Relaxed surfaces of ZrC (Fm-3m)

Miller indices refer to the conventional cell with roughly a = 4.7 Å. A slab's termination, or an adsorbate's site, needn't be the most stable one. Unless it was free, the lattice is the bulk crystal's, which may come from another functional.

A (100) slab (7 C and 7 Zr atoms), relaxed in LDA:
14
Lattice="3.2821 0 0 0 3.2821 0 0 0 28.925" pbc="T T F"
C 1.641 1.641 7.514
Zr 0 0 7.581
C 0 0 9.798
Zr 1.641 1.641 9.84
Zr 0 0 12.147
C 1.641 1.641 12.131
C 0 0 14.462
Zr 1.641 1.641 14.462
Zr 0 0 16.778
C 1.641 1.641 16.794
C 0 0 19.127
Zr 1.641 1.641 19.085
Zr 0 0 21.344
C 1.641 1.641 21.411
